Relaxed structures from a DFT study of interstitial H in amorphous In-Ga-Zn oxide (In:Ga:Zn = 3:1:1)

They can include metastable forms and reference structures, such as a clean host or a free molecule. Learned potentials proposed many of the starting structures, and made any amorphous part.

A periodic cell (Ga14HIn42O98Zn14, charge +1), relaxed in HSE06:
169
Lattice="12.9138 0 0 0 12.9138 0 0 0 12.9138" pbc="T T T"
In 4.807 7.389 0.031
In 4.739 10.643 0.089
O 3.74 12.483 0.175
O 8.592 9.641 0.274
Ga 5.082 0.824 0.351
Ga 9.385 1.464 0.43
O 11.262 1.861 0.41
O 4.005 2.424 0.415
O 1.068 5.906 0.645
O 11.665 8.357 0.718
In 1.948 2.447 0.76
O 8.328 6.212 0.85
O 11.345 4.867 1.039
Zn 2.309 9.045 0.963
In 12.883 12.743 0.96
O 6.461 11.705 1.052
O 5.946 4.98 1.153
O 1.056 10.857 1.232
Ga 2.734 5.808 1.36
O 6.106 8.416 1.484
O 11.296 11.218 1.566
O 6.089 1.458 1.7
Ga 11.743 3.16 1.729
O 3.532 7.391 1.711
Ga 12.54 9.7 1.715
In 12.375 6.601 1.782
O 1.797 0.626 2.018
In 7.469 9.958 2.044
O 3.78 10.154 1.952
In 5.127 3.367 2.095
O 8.928 1.108 2.172
O 0.615 3.131 2.172
O 0.993 8.311 2.164
Ga 7.308 0.127 2.329
O 3.1 4.271 2.251
In 6.996 6.511 2.405
In 2.72 11.788 2.469
O 12.056 0.584 2.774
O 8.428 11.553 2.913
In 4.653 8.598 3.127
In 10.29 12.477 3.19
O 10.847 3.243 3.348
O 8.294 8.445 3.407
O 12.025 9.365 3.463
In 9.753 4.938 3.64
O 7.796 4.988 3.579
O 11.018 6.628 3.642
O 0.792 6.06 3.683
In 0.823 0.811 3.908
In 1.831 4.089 3.913
O 5.62 6.897 3.868
Ga 1.414 7.845 3.893
In 10.234 8.662 4.018
O 6.017 10.022 3.99
O 6.769 0.521 4.129
O 5.22 3.183 4.074
O 1.224 11.557 4.199
O 3.884 12.452 4.258
O 3.141 7.966 4.434
O 2.366 2.092 4.533
Zn 4.326 1.573 4.644
Zn 8.234 1.55 4.77
O 10.754 11.009 4.785
Zn 6.665 4.17 4.92
Ga 12.657 10.443 4.923
O 9.979 0.815 4.995
In 5.894 11.835 5.018
In 11.31 2.5 5.347
O 0.199 3.785 5.324
In 12.255 5.725 5.285
O 0.636 8.704 5.333
In 7.37 9.039 5.325
In 4.294 6.533 5.463
O 10.409 4.677 5.673
O 2.939 4.803 5.659
O 12.908 1.135 5.847
In 2.637 11.52 5.816
O 7.996 3.077 5.92
O 9.356 8.478 5.93
O 7.672 11.07 6.137
Zn 1.415 2.437 6.281
O 5.672 5.157 6.315
O 5.876 8.046 6.399
In 9.728 11.892 6.352
O 5.052 1.792 6.502
O 0.023 10.983 6.65
H 9.691 9.047 6.653
O 2.862 9.729 6.697
O 4.811 11.66 6.821
O 0.367 6.525 6.853
Ga 1.621 8.346 6.904
In 4.334 3.773 7.146
O 3.075 7.108 7.235
Zn 1.885 5.299 7.298
Ga 9.54 4.365 7.371
Zn 6.687 6.482 7.376
O 2.165 12.765 7.366
O 8.406 0.47 7.478
In 7.009 2.091 7.494
O 10.996 2.808 7.483
In 4.731 9.532 7.467
O 10.93 0.037 7.744
O 2.689 2.492 7.651
In 0.107 12.849 7.696
O 8.401 5.792 7.807
O 10.178 10.362 7.922
In 3.969 0.616 7.954
Zn 12.173 9.874 8.124
In 7.136 11.757 8.226
Ga 9.883 1.485 8.303
O 0.741 8.623 8.522
O 6.502 9.847 8.472
O 8.738 2.973 8.642
O 10.869 5.159 8.598
O 5.832 3.325 8.7
O 3.35 4.84 8.73
O 5.949 0.512 8.788
O 0.645 4.57 8.817
In 12.584 6.651 8.845
Ga 11.977 3.598 8.987
Ga 3.762 6.705 8.983
O 5.645 6.57 9.093
O 10.983 7.937 9.27
O 4.122 8.75 9.337
O 12.505 11.512 9.34
O 0.154 1.917 9.362
Zn 9.424 9.379 9.385
In 2.047 3.022 9.562
In 9.39 6.414 9.601
In 10.444 11.917 9.688
Zn 6.424 4.908 9.781
O 8.379 11.555 9.922
O 10.282 1.079 10.131
O 3.488 1.373 10.072
In 6.162 8.618 10.129
O 2.394 7.027 10.197
O 8.241 8.15 10.155
In 5.54 1.952 10.316
In 2.361 9.145 10.425
Zn 9.248 3.198 10.596
O 8.192 4.961 10.673
O 2.129 11.325 10.718
O 11.281 3.538 10.799
O 12.608 6.297 10.982
O 10.58 10.089 10.989
Ga 0.318 11.136 10.995
In 12.079 1.536 11.262
Zn 2.656 0.12 11.428
O 5.814 3.763 11.366
In 11.65 8.21 11.433
O 0.487 9.344 11.417
In 1.589 5.718 11.529
O 6.024 10.327 11.455
O 2.118 3.685 11.564
O 10.104 6.76 11.652
O 6.381 7.242 11.739
O 6.108 0.634 11.757
In 7.364 11.868 11.756
O 12.063 12.253 11.943
Zn 11.218 5.144 12.01
Zn 4.077 3.991 12.051
O 1.046 1.115 12.321
O 3.496 9.017 12.318
O 8.628 2.855 12.442
In 8.371 7.748 12.357
O 3.553 5.751 12.555
O 9.09 12.686 12.589
In 7.459 4.596 12.652
In 10.193 10.936 12.814

A periodic cell (Ga14HIn42O98Zn14, charge +1), relaxed in r2SCAN:
169
Lattice="12.9138 0 0 0 12.9138 0 0 0 12.9138" pbc="T T T"
O 8.517 9.857 0.341
O 3.702 12.552 0.288
O 11.348 1.788 0.443
O 4.104 2.398 0.424
Ga 5.201 0.749 0.466
Ga 9.431 1.484 0.61
O 1.166 5.975 0.636
O 11.66 8.439 0.711
In 2.061 2.42 0.787
Zn 2.365 8.797 0.942
O 11.328 4.947 0.992
O 8.606 6.123 1.103
In 12.893 12.821 1.086
O 6.018 5.161 1.19
Ga 2.871 5.745 1.261
O 1.052 10.916 1.265
O 6.415 11.896 1.259
O 6.278 8.287 1.48
Ga 11.851 3.17 1.638
O 6.268 1.618 1.66
O 3.677 7.305 1.685
O 3.78 10.066 1.702
O 11.316 11.288 1.717
In 12.47 6.689 1.78
Ga 12.562 9.754 1.795
O 1.799 0.651 2.083
O 0.696 3.265 2.067
In 5.23 3.433 2.079
O 3.195 4.247 2.224
O 1.023 8.346 2.188
In 7.368 10.07 2.173
In 2.852 11.793 2.305
Ga 7.358 0.23 2.434
O 9.003 1.184 2.369
In 7.074 6.579 2.587
In 9.774 5.088 2.732
O 12.078 0.708 2.944
O 10.834 3.355 3.141
In 4.644 8.629 3.053
O 8.395 11.626 3.083
In 10.31 12.486 3.271
O 8.332 8.474 3.35
O 11.028 6.627 3.539
O 12.032 9.32 3.528
O 7.952 5.017 3.65
O 0.814 6.071 3.661
In 1.898 4.096 3.881
Ga 1.429 7.84 3.928
O 5.984 10.028 3.929
In 0.919 0.711 4.036
O 5.317 3.277 4.089
O 5.797 7.155 4.082
O 3.907 12.433 4.126
O 6.704 0.654 4.201
In 10.22 8.64 4.193
O 1.177 11.502 4.319
O 3.177 7.947 4.405
O 2.435 2.087 4.546
Zn 4.425 1.597 4.579
O 10.722 10.975 4.817
Zn 8.246 1.559 4.859
O 9.997 0.851 5.04
Zn 6.78 4.241 4.973
Ga 12.635 10.404 5.021
In 5.929 11.837 5.009
In 11.326 2.51 5.059
O 0.23 3.757 5.212
In 12.191 5.68 5.196
In 7.31 8.908 5.305
O 0.674 8.703 5.376
In 4.379 6.581 5.534
O 10.52 4.469 5.624
O 2.988 4.802 5.62
In 2.729 11.488 5.779
O 12.854 1.177 5.915
O 9.254 8.358 6.023
O 8.04 3.076 6.091
O 7.556 10.984 6.108
Zn 1.378 2.474 6.27
O 5.749 5.192 6.363
In 9.759 11.907 6.379
O 5.049 1.742 6.454
O 5.872 8.081 6.615
O 2.861 9.693 6.729
O 4.703 11.652 6.72
O 0.383 6.478 6.789
O 12.647 10.928 6.791
Ga 1.71 8.25 6.871
Ga 9.387 4.204 7.03
In 4.353 3.728 7.06
O 3.116 7.021 7.231
Zn 1.871 5.245 7.25
O 8.409 0.43 7.371
O 2.121 12.645 7.398
In 6.934 1.945 7.542
O 2.678 2.415 7.597
Zn 6.793 6.551 7.552
In 4.709 9.6 7.578
In 0.081 12.882 7.787
O 10.914 0.011 7.875
O 10.493 2.876 7.894
O 8.236 5.275 7.921
Zn 9.483 8.781 7.943
In 3.937 0.577 7.957
O 9.42 10.702 8.133
In 7.344 11.657 8.247
Zn 12.418 9.776 8.301
Ga 9.725 1.31 8.588
O 3.305 4.736 8.648
O 0.984 8.534 8.562
O 5.912 0.356 8.722
O 5.742 3.235 8.679
O 10.924 5.381 8.668
O 0.565 4.503 8.819
In 12.625 6.657 8.823
O 6.245 10.098 8.824
Ga 11.807 3.684 9.048
Ga 3.792 6.558 8.983
O 8.08 7.858 8.984
O 11.213 8.321 8.982
O 5.645 6.395 9.248
O 0.126 1.863 9.339
O 4.146 8.548 9.377
O 8.164 2.069 9.464
In 2.038 2.99 9.506
O 12.66 11.428 9.479
In 9.261 6.264 9.574
Zn 6.515 4.697 9.71
In 10.482 11.624 9.719
O 3.551 1.397 10.072
O 2.281 6.781 10.065
In 6.296 8.461 10.076
O 10.386 0.786 10.326
In 5.813 1.789 10.311
In 2.29 8.868 10.309
O 8.235 12.01 10.256
H 8.331 0.059 10.385
O 8.246 4.829 10.734
Zn 9.184 3.024 10.806
O 11.191 3.518 10.859
O 12.53 6.367 11.023
O 10.433 10.073 11.136
O 2.395 11.281 11.053
Ga 0.513 11.139 11.167
In 12.13 1.461 11.262
Zn 2.704 0.304 11.438
O 5.911 3.643 11.407
In 11.597 8.329 11.364
O 0.537 9.31 11.392
In 1.535 5.633 11.532
O 9.966 6.944 11.541
O 2.14 3.631 11.555
O 5.953 10.067 11.682
O 6.041 0.406 11.794
O 6.761 7.216 11.77
Zn 4.112 3.879 11.921
Zn 11.13 5.227 11.941
O 12.17 12.166 12.083
O 3.388 8.698 12.202
In 7.276 11.618 12.174
O 1.09 1.12 12.334
In 4.141 10.661 12.426
O 3.683 5.697 12.46
O 8.759 2.977 12.735
In 7.454 4.636 12.673
In 8.515 7.839 12.779
O 9.027 12.724 12.829
In 5.011 7.335 12.899
In 10.284 11.074 12.899

A periodic cell (Ga14HIn42O98Zn14, charge +1), relaxed in HSE06:
169
Lattice="12.9138 0 0 0 12.9138 0 0 0 12.9138" pbc="T T T"
O 8.53 9.808 0.342
O 3.709 12.56 0.298
O 11.342 1.8 0.428
Ga 5.187 0.771 0.469
O 4.077 2.41 0.458
Ga 9.44 1.456 0.588
O 1.181 5.964 0.638
O 11.687 8.415 0.707
In 2.044 2.391 0.789
O 11.338 4.953 0.992
Zn 2.349 8.87 0.975
O 8.588 6.106 1.094
In 12.903 12.775 1.082
O 6.05 5.086 1.217
Ga 2.885 5.768 1.277
O 1.061 10.876 1.295
O 6.45 11.871 1.255
O 6.282 8.273 1.487
Ga 11.854 3.17 1.624
O 6.231 1.591 1.699
O 3.651 7.354 1.667
O 3.802 10.086 1.721
O 11.318 11.265 1.701
In 12.49 6.675 1.772
Ga 12.544 9.73 1.814
O 0.702 3.258 2.048
O 1.787 0.62 2.075
In 5.209 3.416 2.112
O 1.003 8.332 2.21
In 7.385 10.047 2.169
O 9.005 1.144 2.332
O 3.208 4.291 2.266
In 2.868 11.796 2.316
Ga 7.365 0.205 2.437
In 7.059 6.551 2.579
In 9.775 5.083 2.714
O 12.083 0.68 2.911
O 10.835 3.358 3.124
In 4.65 8.615 3.061
O 8.417 11.596 3.067
In 10.312 12.48 3.268
O 8.32 8.458 3.387
O 11.036 6.597 3.537
O 11.987 9.323 3.548
O 7.984 5.047 3.672
O 0.811 6.061 3.667
In 1.896 4.087 3.881
Ga 1.428 7.827 3.938
O 6 10.003 3.939
In 0.902 0.695 4.022
O 5.697 7.042 3.999
O 5.336 3.247 4.104
O 3.9 12.417 4.133
O 6.723 0.608 4.207
In 10.221 8.554 4.186
O 1.174 11.506 4.342
O 3.171 7.957 4.41
O 2.419 2.069 4.523
Zn 4.411 1.594 4.606
O 10.767 11.053 4.837
Zn 8.225 1.533 4.916
O 9.994 0.875 5.021
In 11.323 2.509 5.036
Zn 6.785 4.246 4.971
Ga 12.625 10.407 5.027
In 5.914 11.817 5.002
O 0.228 3.736 5.184
In 12.2 5.648 5.191
In 7.366 8.976 5.335
O 0.676 8.701 5.375
In 4.356 6.552 5.506
O 10.539 4.444 5.642
O 2.975 4.787 5.622
In 2.727 11.487 5.784
O 12.848 1.169 5.893
O 9.292 8.402 6.03
O 8.026 3.075 6.117
O 7.563 11.016 6.107
Zn 1.385 2.447 6.251
O 5.726 5.186 6.358
In 9.759 11.926 6.38
O 5.041 1.755 6.479
O 5.904 8.088 6.556
O 2.868 9.704 6.737
O 4.701 11.647 6.709
O 0.355 6.466 6.779
O 12.683 10.898 6.803
Ga 1.721 8.263 6.864
Ga 9.391 4.194 7.037
In 4.347 3.734 7.076
Zn 1.865 5.262 7.248
O 3.124 7.029 7.213
O 8.406 0.441 7.367
O 2.12 12.674 7.375
Zn 6.779 6.535 7.521
In 4.726 9.584 7.543
In 6.933 1.957 7.576
O 2.664 2.434 7.605
In 0.072 12.838 7.734
O 10.923 0.024 7.857
O 10.49 2.891 7.924
O 8.255 5.301 7.899
In 3.929 0.592 7.953
Zn 9.498 8.799 7.973
O 9.427 10.729 8.134
In 7.345 11.675 8.25
Zn 12.458 9.764 8.33
Ga 9.736 1.315 8.587
O 3.303 4.755 8.636
O 1.006 8.492 8.564
O 5.9 0.364 8.723
O 5.735 3.239 8.695
O 10.911 5.383 8.714
O 0.558 4.537 8.823
In 12.594 6.653 8.806
O 6.273 10.083 8.763
Ga 3.803 6.571 8.967
O 8.106 7.875 9.019
O 11.232 8.33 8.988
Ga 11.816 3.682 9.076
O 5.651 6.413 9.221
O 0.11 1.933 9.379
O 4.155 8.574 9.353
O 8.177 2.066 9.455
In 2.025 3.02 9.502
O 12.658 11.448 9.467
In 9.234 6.252 9.583
Zn 6.471 4.712 9.745
In 10.486 11.63 9.717
O 3.542 1.402 10.057
O 2.364 6.792 10.123
In 6.302 8.488 10.052
O 8.222 12.023 10.248
O 10.404 0.769 10.312
In 5.767 1.789 10.311
In 2.307 8.862 10.309
H 8.329 0.068 10.365
Zn 9.171 3.045 10.795
O 8.209 4.847 10.76
O 11.17 3.526 10.874
O 12.552 6.383 11.019
O 10.473 10.091 11.136
Ga 0.511 11.142 11.148
O 2.388 11.299 11.056
In 12.122 1.466 11.269
O 0.539 9.316 11.344
Zn 2.686 0.312 11.421
O 5.89 3.625 11.414
In 11.605 8.33 11.36
O 2.15 3.66 11.535
In 1.545 5.649 11.539
O 9.968 6.953 11.535
O 5.94 10.131 11.645
O 6.038 0.438 11.807
O 6.713 7.287 11.76
Zn 11.142 5.244 11.932
Zn 4.104 3.9 11.96
O 12.192 12.166 12.089
O 3.38 8.752 12.211
In 7.268 11.647 12.17
O 1.087 1.13 12.329
In 4.144 10.691 12.422
O 3.713 5.718 12.496
O 8.736 2.935 12.719
In 7.441 4.568 12.696
In 8.491 7.803 12.758
O 9.042 12.697 12.799
In 4.979 7.402 12.891
In 10.27 11.044 12.905

A periodic cell (Ga14HIn42O98Zn14, charge -1), relaxed in r2SCAN:
169
Lattice="12.9138 0 0 0 12.9138 0 0 0 12.9138" pbc="T T T"
In 5.006 7.351 0.04
In 4.848 10.669 0.149
O 3.792 12.507 0.183
O 11.287 1.779 0.334
Ga 5.136 0.847 0.432
Ga 9.4 1.44 0.44
O 4.074 2.486 0.42
O 8.726 9.697 0.498
O 1.108 5.925 0.613
O 11.675 8.402 0.65
In 2.009 2.466 0.723
O 11.317 4.766 0.972
Zn 2.35 9.082 0.962
In 0.055 12.732 0.978
O 8.563 6.053 1.089
O 5.959 5.216 1.182
O 6.432 11.785 1.222
Ga 2.797 5.853 1.294
O 1.087 10.827 1.269
O 6.22 8.398 1.521
Ga 11.828 2.965 1.715
In 12.414 6.63 1.72
O 3.633 7.397 1.697
O 11.358 11.3 1.662
O 6.122 1.568 1.766
Ga 12.508 9.69 1.789
O 1.85 0.66 2.014
O 3.806 10.17 1.971
O 0.688 3.199 2.121
In 5.184 3.499 2.124
O 8.956 1.133 2.177
O 1.022 8.335 2.156
In 7.521 10.061 2.19
O 3.16 4.352 2.252
Ga 7.316 0.223 2.452
In 2.74 11.801 2.537
In 7.108 6.611 2.598
O 12.089 0.8 2.708
In 9.739 4.918 2.666
In 4.661 8.616 3.129
O 8.408 11.674 3.112
O 10.814 3.244 3.203
In 10.323 12.594 3.198
O 10.962 6.496 3.271
O 8.36 8.403 3.363
O 11.914 9.278 3.507
O 7.9 4.953 3.573
O 0.779 6.108 3.671
In 0.843 0.913 3.914
In 1.861 4.199 3.922
Ga 1.431 7.86 3.9
O 6.018 10.05 3.968
O 5.301 3.314 4.122
O 5.828 7.148 4.108
O 1.156 11.634 4.121
O 6.685 0.63 4.241
In 10.251 8.266 4.308
O 3.828 12.461 4.347
O 3.177 7.91 4.425
O 2.411 2.177 4.533
Zn 4.402 1.652 4.646
O 10.868 11.202 4.76
Ga 12.609 10.467 4.87
O 9.976 0.909 4.965
Zn 6.805 4.262 5.005
In 5.854 11.837 5.045
Zn 8.174 1.464 5.122
In 12.137 5.817 5.245
In 11.222 2.616 5.257
O 0.195 3.87 5.287
O 0.758 8.842 5.302
In 7.265 8.903 5.293
O 10.434 4.596 5.58
In 4.39 6.634 5.606
O 3.003 4.873 5.668
H 11.368 7.463 5.67
O 12.858 1.261 5.854
In 2.388 11.527 5.891
O 8.056 3.161 6.125
O 9.049 8.245 6.062
O 7.642 11.002 6.124
Zn 1.376 2.556 6.269
In 9.695 11.869 6.298
O 5.775 5.244 6.401
O 5.058 1.861 6.507
O 5.81 8.109 6.61
O 0.161 11.132 6.569
O 0.522 6.534 6.818
O 2.856 9.762 6.75
Ga 1.643 8.31 6.9
O 4.872 11.739 6.909
In 4.349 3.846 7.122
Ga 9.498 4.351 7.141
O 8.291 0.503 7.209
Zn 1.914 5.302 7.316
O 3.141 7.163 7.306
O 2.116 12.823 7.453
In 6.946 2.151 7.618
O 2.676 2.548 7.614
O 10.636 2.8 7.648
Zn 6.828 6.67 7.601
In 4.677 9.618 7.608
O 10.829 0.034 7.731
In 0.019 0.103 7.749
O 10.341 10.384 7.809
In 3.945 0.669 7.946
Zn 9.435 8.721 7.93
O 8.22 5.342 7.986
Zn 12.313 9.982 8.006
In 7.037 11.844 8.097
Ga 9.713 1.328 8.491
O 10.87 5.216 8.489
O 0.71 8.655 8.477
O 6.329 10.067 8.701
O 5.875 0.566 8.831
O 5.701 3.384 8.755
O 0.569 4.53 8.837
O 3.287 4.865 8.752
In 12.576 6.657 8.763
Ga 11.846 3.612 8.962
O 8.054 7.884 9.021
Ga 3.772 6.714 9.058
O 8.329 2.344 9.228
O 10.928 7.893 9.171
O 0.118 1.886 9.271
O 5.624 6.52 9.283
O 12.539 11.523 9.331
In 2.02 3.03 9.541
O 4.177 8.692 9.467
In 9.373 6.341 9.591
In 10.383 11.617 9.613
Zn 6.564 4.858 9.708
O 8.316 11.841 9.763
O 3.481 1.438 10.114
O 2.282 7.046 10.149
In 6.351 8.579 10.121
O 10.396 0.814 10.213
In 5.597 1.979 10.367
In 2.435 9.148 10.513
Zn 9.196 3.111 10.741
O 8.255 4.921 10.749
O 11.205 3.498 10.772
O 2.199 11.329 10.757
O 12.517 6.293 10.97
Ga 0.375 11.135 10.97
O 10.476 10.057 11.064
In 12.097 1.433 11.215
In 11.605 8.275 11.309
Zn 2.722 0.143 11.434
O 5.858 3.801 11.428
O 0.51 9.334 11.378
In 1.536 5.728 11.485
O 2.119 3.707 11.575
O 10.022 6.841 11.637
O 6.232 10.241 11.605
In 7.423 11.93 11.617
O 6.148 0.658 11.825
O 6.754 7.298 11.825
Zn 4.074 4.019 11.979
Zn 11.177 5.13 11.961
O 12.149 12.168 12.011
O 1.089 1.117 12.286
O 3.613 9.008 12.365
O 3.611 5.818 12.472
O 8.656 2.929 12.623
O 9.076 12.664 12.638
In 7.439 4.664 12.673
In 8.591 7.78 12.787
In 10.3 10.991 12.86

A periodic cell (Ga14HIn42O98Zn14, charge -1), relaxed in HSE06:
169
Lattice="12.9138 0 0 0 12.9138 0 0 0 12.9138" pbc="T T T"
In 4.987 7.407 0.035
O 3.826 12.527 0.134
In 4.878 10.706 0.172
O 11.281 1.782 0.323
Ga 5.133 0.879 0.42
Ga 9.402 1.411 0.428
O 4.051 2.5 0.449
O 8.755 9.621 0.534
O 1.131 5.942 0.612
O 11.707 8.388 0.641
In 1.999 2.413 0.71
O 11.333 4.785 0.946
Zn 2.358 9.103 1.004
In 0.05 12.699 0.98
O 8.542 6.029 1.079
O 5.988 5.143 1.203
Ga 2.813 5.867 1.309
O 1.077 10.813 1.306
O 6.431 11.748 1.284
O 6.222 8.379 1.535
O 11.342 11.279 1.64
Ga 11.835 3.005 1.661
In 12.433 6.635 1.708
O 3.61 7.44 1.686
O 6.106 1.551 1.776
Ga 12.487 9.678 1.803
O 1.85 0.619 2.011
O 3.821 10.193 1.993
O 0.697 3.184 2.075
O 8.948 1.089 2.153
In 5.169 3.482 2.151
O 1.003 8.337 2.185
In 7.538 10.03 2.198
O 3.18 4.398 2.3
Ga 7.31 0.189 2.454
In 9.744 4.925 2.648
In 7.096 6.587 2.601
In 2.717 11.774 2.59
O 12.096 0.753 2.7
In 4.666 8.607 3.138
O 8.43 11.641 3.102
O 10.823 3.252 3.157
O 10.973 6.486 3.238
In 10.32 12.588 3.199
O 8.337 8.376 3.4
O 11.871 9.298 3.525
O 7.942 4.985 3.603
O 0.785 6.104 3.679
In 0.833 0.906 3.902
In 1.873 4.202 3.928
Ga 1.428 7.856 3.917
O 5.735 7.046 4.038
O 6.023 10.021 3.997
O 5.323 3.285 4.131
O 1.151 11.635 4.144
O 6.692 0.586 4.241
In 10.248 8.216 4.293
O 3.17 7.933 4.436
O 3.807 12.434 4.38
O 2.401 2.167 4.509
Zn 4.388 1.657 4.675
O 10.898 11.265 4.78
O 9.969 0.934 4.943
Ga 12.6 10.473 4.879
Zn 6.809 4.271 5.008
In 5.832 11.819 5.034
Zn 8.158 1.447 5.148
In 11.225 2.61 5.209
O 0.201 3.853 5.246
In 12.153 5.79 5.239
O 0.746 8.844 5.309
In 7.316 8.96 5.328
O 10.464 4.561 5.595
In 4.38 6.627 5.593
O 3.004 4.869 5.674
H 11.359 7.404 5.655
O 12.853 1.264 5.839
In 2.363 11.522 5.914
O 8.043 3.159 6.14
O 9.093 8.284 6.06
O 7.662 11.023 6.116
Zn 1.384 2.54 6.252
In 9.704 11.873 6.308
O 5.759 5.247 6.405
O 5.048 1.876 6.531
O 5.831 8.116 6.562
O 0.173 11.137 6.577
O 0.514 6.516 6.817
O 2.857 9.775 6.769
Ga 1.643 8.316 6.901
O 4.907 11.738 6.916
In 4.347 3.862 7.145
Ga 9.504 4.337 7.144
O 8.279 0.515 7.199
Zn 1.916 5.308 7.32
O 3.149 7.181 7.301
O 2.115 12.857 7.434
In 6.947 2.164 7.637
O 2.667 2.574 7.618
Zn 6.818 6.66 7.597
In 4.69 9.604 7.586
O 10.827 0.046 7.721
In 0.01 0.109 7.742
O 10.625 2.804 7.685
O 10.348 10.396 7.818
In 3.941 0.683 7.942
Zn 9.451 8.723 7.945
O 8.241 5.354 7.976
Zn 12.323 9.99 8.012
In 7.014 11.857 8.065
Ga 9.71 1.324 8.498
O 10.864 5.219 8.511
O 0.683 8.622 8.456
In 12.547 6.651 8.743
O 6.348 10.062 8.661
O 5.864 0.572 8.834
O 5.704 3.394 8.762
O 0.558 4.523 8.833
O 3.284 4.889 8.751
Ga 11.838 3.611 8.974
O 8.056 7.89 9.033
Ga 3.776 6.736 9.055
O 8.323 2.325 9.242
O 10.918 7.883 9.182
O 0.117 1.882 9.284
O 5.622 6.54 9.273
O 12.536 11.539 9.325
In 2.002 3.039 9.538
O 4.188 8.727 9.458
In 9.356 6.34 9.591
In 10.386 11.614 9.609
Zn 6.53 4.877 9.747
O 8.321 11.855 9.706
O 3.475 1.447 10.097
In 6.358 8.619 10.11
O 10.407 0.791 10.207
O 2.348 7.077 10.207
In 5.569 1.988 10.356
In 2.472 9.171 10.548
Zn 9.186 3.13 10.736
O 2.186 11.325 10.74
O 11.196 3.491 10.774
O 8.232 4.938 10.776
O 12.541 6.306 10.955
Ga 0.365 11.129 10.958
O 10.497 10.072 11.068
In 12.092 1.415 11.214
In 11.61 8.277 11.303
O 0.514 9.331 11.342
Zn 2.725 0.131 11.411
O 5.841 3.788 11.432
In 1.551 5.749 11.49
In 7.415 11.989 11.528
O 2.126 3.733 11.552
O 10.026 6.849 11.624
O 6.237 10.309 11.592
O 6.166 0.705 11.824
O 6.718 7.372 11.817
Zn 11.194 5.143 11.932
Zn 4.067 4.034 12.01
O 12.164 12.166 12.016
O 1.088 1.108 12.274
O 3.635 9.061 12.387
O 3.64 5.835 12.505
O 8.655 2.9 12.618
O 9.057 12.64 12.609
In 7.43 4.597 12.695
In 8.57 7.736 12.769
In 10.261 10.967 12.866
